Relaxed surfaces of ZnCrO4 (Cmcm)

Miller indices refer to the conventional cell with roughly a = 5.5 Å, b = 8.3 Å, c = 6.2 Å. A slab's termination, or an adsorbate's site, needn't be the most stable one. Unless it was free, the lattice is the bulk crystal's, which may come from another functional.

A (011) slab (10 Cr, 40 O and 10 Zn atoms), relaxed in r2SCAN+rVV10:
60
Lattice="5.4978 0 0 0 10.3013 0 0 0 26.4448" pbc="T T F"
O 0 4.762 6.949
O 1.333 2.168 7.225
O 4.165 2.168 7.225
O 0 10.073 7.209
Cr 0 1.365 7.735
Zn 2.749 3.07 8.257
Zn 0 8.596 8.37
Cr 0 5.095 8.471
O 0 6.74 8.661
O 1.408 4.425 9.152
O 4.09 4.425 9.152
O 0 1.383 9.359
O 2.749 1.673 9.718
O 2.749 6.945 9.683
O 1.373 9.232 9.699
O 4.125 9.232 9.699
Cr 2.749 8.451 10.245
Zn 2.749 5.142 10.61
Zn 0 0.024 10.829
Cr 2.749 1.842 11.312
O 2.749 3.41 11.678
O 1.375 1.097 11.929
O 4.123 1.097 11.929
O 2.749 8.481 11.853
O 1.386 5.931 12.025
O 4.112 5.931 12.025
O 0 3.637 12.111
O 0 8.836 12.234
Cr 0 5.171 12.597
Zn 0 1.875 13.222
Zn 2.749 7.026 13.222
Cr 0 8.881 13.848
O 0 5.216 14.211
O 0 0.114 14.334
O 1.386 8.122 14.42
O 4.112 8.122 14.42
O 1.375 2.654 14.516
O 4.123 2.654 14.516
O 2.749 5.571 14.592
O 2.749 0.341 14.767
Cr 2.749 1.909 15.133
Zn 0 3.727 15.616
Zn 2.749 8.91 15.835
Cr 2.749 5.601 16.2
O 2.749 2.078 16.727
O 1.373 4.82 16.746
O 4.125 4.82 16.746
O 2.749 7.107 16.761
O 0 2.368 17.086
O 1.408 9.627 17.293
O 4.09 9.627 17.293
O 0 7.312 17.784
Cr 0 8.957 17.974
Zn 0 5.456 18.075
Zn 2.749 0.681 18.188
Cr 0 2.386 18.71
O 1.333 1.583 19.219
O 4.165 1.583 19.219
O 0 3.98 19.236
O 0 9.29 19.495

A (112) slab (10 Cr, 40 O and 10 Zn atoms), relaxed in r2SCAN+rVV10:
60
Lattice="4.9422 0 0 -1.1735 11.0517 0 0 0 28.0291" pbc="T T F"
O -1.093 10.358 6.895
O 2.955 0.228 8.216
O 3.435 3.201 8.316
Cr 3.324 10.736 8.319
O -0.598 5.778 8.393
Zn 2.089 1.884 8.897
O 0.419 0.92 8.973
Zn 3.705 7.418 9.1
Cr 4.281 4.305 9.18
O 3.416 9.305 9.335
O 0.873 3.73 9.521
O 1.904 6.787 9.654
O 3.52 4.545 10.583
O 2.507 1.895 10.882
O -0.319 7.545 10.911
O 0.536 10.389 11.001
Cr 1.268 7.063 11.118
Zn 1.83 3.766 11.397
Zn 3.759 9.357 11.391
Cr 2.479 0.494 11.81
O 2.077 8.234 11.859
O 1.312 5.663 12.035
O 2.873 11.029 12.139
O 0.18 2.968 12.263
O 1.709 0.797 13.187
O 2.798 3.79 13.311
O -0.583 9.161 13.431
Cr 4.36 3.28 13.649
O 3.575 6.6 13.593
Zn 0 0 14.015
Zn 1.884 5.526 14.015
O 0.193 4.452 14.436
Cr -0.592 7.772 14.38
O 4.351 1.89 14.598
O 0.971 7.262 14.718
O 2.059 10.254 14.842
O 3.588 8.084 15.766
O 0.896 0.022 15.89
O 2.457 5.388 15.994
O 1.691 2.817 16.17
Cr 1.29 10.558 16.219
Zn 0.01 1.694 16.638
Zn 1.938 7.286 16.633
Cr 2.501 3.989 16.911
O 3.232 0.662 17.028
O 4.088 3.506 17.118
O 1.262 9.157 17.148
O 0.248 6.506 17.446
O 1.865 4.265 18.375
O 2.895 7.321 18.508
O 0.353 1.746 18.694
Cr -0.513 6.747 18.849
Zn 0.064 3.634 18.929
Zn 1.68 9.168 19.132
O 3.349 10.132 19.056
O 4.367 5.274 19.637
Cr 0.444 0.316 19.71
O 0.334 7.85 19.713
O 0.814 10.824 19.813
O 4.862 0.693 21.134

A (111) slab (12 Cr, 48 O and 12 Zn atoms), relaxed in r2SCAN+rVV10:
72
Lattice="7.9414 0 0 -2.3454 9.6022 0 0 0 25.3243" pbc="T T F"
O 3.668 8.436 7.133
O 4.821 3.594 7.209
O 7.006 1.811 7.983
Zn 4.939 9.567 8.02
O 2.385 4.065 8.06
O 5.825 6.463 8.132
O 1.194 8.8 8.103
Cr 3.895 3.535 8.47
Cr 2.686 8.299 8.459
O -1.439 8.938 8.854
O -0.325 4.166 9.043
O 2.719 6.734 9.031
O 3.873 1.9 9.069
Zn 1.29 5.29 9.106
Zn 2.437 0.57 9.18
Cr -0.361 2.576 9.332
Cr -1.482 7.251 9.319
O 1.132 2.038 9.645
O 4.508 4.501 9.645
O 0.038 6.778 9.597
O 3.347 9.284 9.604
Zn 4.854 1.243 10.725
O 6.631 2.238 10.679
O 5.519 7.046 10.697
Zn 3.76 5.943 10.758
O 3.127 0.084 11.015
O 1.956 4.912 10.979
O 3.979 2.739 11.82
O 2.867 7.497 11.786
O 0.618 0.355 11.907
O -0.546 5.192 11.914
Cr 0.944 4.721 12.304
Cr -0.238 9.523 12.345
O 5.732 0.44 12.464
O 4.579 5.258 12.542
Zn 7.288 1.779 12.639
Zn 6.136 6.588 12.685
O 0.904 3.109 12.782
O -0.249 7.927 12.86
Cr 4.539 3.646 13.02
Cr 3.375 8.446 12.979
O 6.029 3.174 13.41
O 4.865 8.011 13.417
O 2.616 0.87 13.538
O 1.504 5.628 13.504
O 3.527 3.455 14.345
O 2.356 8.282 14.31
O -0.036 1.32 14.628
Zn 1.723 2.423 14.566
O -1.148 6.129 14.645
Zn 0.629 7.123 14.6
O 5.444 1.589 15.727
O 0.975 3.865 15.679
O 4.351 6.328 15.679
O -0.209 8.685 15.72
Cr 6.964 1.116 16.006
Cr 5.844 5.791 15.993
Zn 3.046 7.796 16.144
Zn 4.193 3.077 16.219
O 2.764 1.632 16.293
O 5.807 4.2 16.282
O 1.61 6.466 16.255
O 4.576 9.031 16.47
Cr 2.797 0.068 16.865
Cr 1.588 4.832 16.854
O -0.342 1.904 17.192
O 1.943 9.169 17.222
O 3.098 4.302 17.264
O -1.524 6.555 17.342
Zn -1.802 8.402 17.305
O 0.662 4.773 18.115
O -0.531 9.533 18.192

A (021) slab (12 Cr, 48 O and 12 Zn atoms), relaxed in r2SCAN+rVV10:
72
Lattice="7.9414 0 0 3.8061 10.3158 0 0 0 24.5603" pbc="T T F"
O 1.561 2.33 7.169
O 4.206 7.288 7.217
O 3.94 1.537 7.627
Zn 5.553 0.856 7.943
O 9.171 6.928 8.145
O 10.154 9.478 8.156
O 7.202 1.699 8.276
O 8.103 4.313 8.273
Cr 2.525 2.019 8.35
O 6.152 6.48 8.71
Cr 4.688 7.053 8.695
Cr 9.09 8.347 8.924
O 7.596 8.967 8.9
Cr 7.128 3.259 9.025
O 5.588 3.744 8.983
Zn 9.745 5.227 8.972
Zn 3.864 10.275 9.072
O 1.873 0.792 9.308
O 2.732 3.407 9.273
O 3.638 5.905 9.462
O 4.721 8.581 9.535
Zn 4.309 4.306 10.47
O 9.572 8.169 10.456
Zn 6.3 9.364 10.467
O 7.623 3.07 10.551
O 7.012 0.358 10.783
O 8.878 5.508 10.759
O 4.917 2.588 11.508
O 6.912 7.715 11.527
O 7.822 10.291 11.477
O 5.882 5.136 11.551
O 3.055 4.677 12.071
O 5.018 9.917 12.096
Cr 9.507 5.268 12.222
Zn 8.718 8.5 12.247
Cr 7.646 0.125 12.256
Cr 3.988 1.442 12.304
Zn 6.722 3.383 12.313
Cr 5.933 6.615 12.339
O 2.481 1.967 12.464
O 4.444 7.206 12.489
O 8.528 4.168 13.034
O 9.559 6.747 13.01
O 7.618 1.593 13.084
O 10.523 9.295 13.053
O 4.622 1.21 13.777
O 6.563 6.375 13.802
O 7.817 8.813 14.009
Zn 1.199 2.519 14.093
O 5.868 3.715 14.104
Zn 3.19 7.578 14.09
O 2.778 3.302 15.025
O 3.861 5.979 15.098
O 1.82 0.776 15.252
O 4.767 8.476 15.287
Zn 3.635 1.608 15.488
Cr 8.312 8.625 15.536
Cr 6.35 3.537 15.636
Zn 5.695 6.656 15.588
O 9.852 8.139 15.577
O 7.845 2.916 15.66
Cr 2.811 4.831 15.866
O 9.289 5.403 15.85
Cr 4.974 9.864 16.21
O 7.337 7.571 16.287
O 8.238 10.184 16.285
O 5.286 2.406 16.404
O 6.269 4.955 16.415
Zn 6.081 0.711 16.617
O 7.694 0.03 16.933
O 3.293 4.595 17.343
O 5.938 9.553 17.391

A (001) slab (8 Cr, 32 O and 8 Zn atoms), relaxed in r2SCAN+rVV10:
48
Lattice="5.4978 0 0 0 8.2145 0 0 0 26.7122" pbc="T T F"
O 0 5.886 7.063
O 2.749 2.087 7.273
Zn 0 7.655 7.572
O 1.356 0.244 8.62
O 4.141 0.244 8.62
Cr 2.749 1.219 8.574
Cr 0 5.135 8.592
O 1.323 4.221 8.775
O 4.175 4.221 8.775
O 0 6.307 9.731
O 2.749 2.11 9.917
Zn 2.749 4.115 10.185
Zn 0 0.038 10.305
O 0 2.033 10.485
O 2.749 6.151 10.475
Cr 0 2.972 11.797
O 1.385 3.921 11.793
O 4.113 3.921 11.793
Cr 2.749 7.067 11.796
O 1.363 8.021 11.811
O 4.135 8.021 11.811
O 0 2.046 13.114
O 2.749 6.134 13.106
Zn 2.749 4.094 13.33
Zn 0 0.014 13.382
O 2.749 2.061 13.598
O 0 6.188 13.606
O 1.364 0.186 14.92
O 4.134 0.186 14.92
Cr 2.749 1.135 14.915
O 1.386 4.3 14.901
O 4.111 4.3 14.901
Cr 0 5.255 14.916
O 2.749 2.074 16.227
O 0 6.171 16.237
Zn 2.749 4.069 16.407
Zn 0 8.207 16.527
O 0 1.997 16.795
O 2.749 6.015 16.981
O 1.426 8.101 17.937
O 4.072 8.101 17.937
Cr 0 2.888 18.138
O 1.392 3.863 18.092
O 4.105 3.863 18.092
Cr 2.749 7.186 18.121
Zn 2.749 4.667 19.14
O 0 2.021 19.439
O 2.749 6.436 19.649

A (011) slab (16 Cr, 64 O and 16 Zn atoms), relaxed in r2SCAN+rVV10 with the first 34 atoms held:
96
Lattice="5.4978 0 0 0 10.3013 0 0 0 33.88" pbc="T T F"
Cr 0 8.875 13.772
O 0 0.107 14.261
O 0 5.231 14.281
O 1.385 8.114 14.348
O 4.113 8.114 14.348
O 1.364 2.663 14.575
O 4.134 2.663 14.575
O 2.749 5.546 14.642
O 2.749 0.369 14.662
Cr 2.749 1.902 15.151
Zn 0 3.751 15.701
Zn 2.749 8.902 15.701
Cr 2.749 5.6 16.25
O 2.749 7.133 16.74
O 2.749 1.956 16.759
O 1.364 4.839 16.826
O 4.134 4.839 16.826
O 0 2.271 17.121
O 0 7.395 17.14
O 1.385 9.689 17.054
O 4.113 9.689 17.054
Cr 0 8.928 17.63
Zn 2.749 0.476 18.179
Zn 0 5.626 18.179
Cr 0 2.325 18.729
O 0 3.858 19.218
O 0 8.982 19.238
O 1.385 1.564 19.305
O 4.113 1.564 19.305
O 1.364 6.414 19.532
O 4.134 6.414 19.532
O 2.749 4.12 19.619
O 2.749 9.297 19.599
Cr 2.749 5.653 20.108
O 0 4.773 6.953
O 1.334 2.184 7.214
O 4.164 2.184 7.214
O 0 10.088 7.208
Cr 0 1.382 7.726
Zn 2.749 3.082 8.253
Zn 0 8.607 8.369
Cr 0 5.106 8.475
O 0 6.75 8.664
O 1.408 4.434 9.155
O 4.09 4.434 9.155
O 0 1.41 9.35
O 2.749 1.692 9.718
O 2.749 6.945 9.691
O 1.376 9.243 9.691
O 4.122 9.243 9.691
Cr 2.749 8.458 10.24
Zn 2.749 5.149 10.614
Zn 0 0.057 10.809
Cr 2.749 1.859 11.312
O 2.749 3.427 11.684
O 2.749 8.482 11.846
O 1.373 1.118 11.927
O 4.125 1.118 11.927
O 1.383 5.921 12.064
O 4.115 5.921 12.064
O 0 3.641 12.177
O 0 8.828 12.162
Cr 0 5.174 12.663
Zn 0 1.893 13.249
Zn 2.749 6.985 13.22
Zn 2.749 2.334 20.631
Zn 0 7.543 20.66
Cr 2.749 9.354 21.217
O 2.749 0.586 21.703
O 2.749 5.7 21.718
O 1.366 8.607 21.816
O 4.131 8.607 21.816
O 1.376 3.109 21.953
O 4.122 3.109 21.953
O 0 6.046 22.034
O 0 0.799 22.196
Cr 0 2.368 22.568
Zn 2.749 4.169 23.071
Zn 0 9.379 23.266
Cr 0 6.07 23.64
O 0 2.535 24.162
O 1.373 5.285 24.189
O 4.125 5.285 24.189
O 0 7.583 24.189
O 2.749 2.817 24.53
O 1.341 10.094 24.725
O 4.156 10.094 24.725
O 2.749 7.778 25.216
Cr 2.749 9.422 25.405
Zn 2.749 5.921 25.511
Zn 0 1.145 25.627
Cr 2.749 2.845 26.154
O 1.415 2.043 26.666
O 4.083 2.043 26.666
O 2.749 4.441 26.672
O 2.749 9.755 26.927
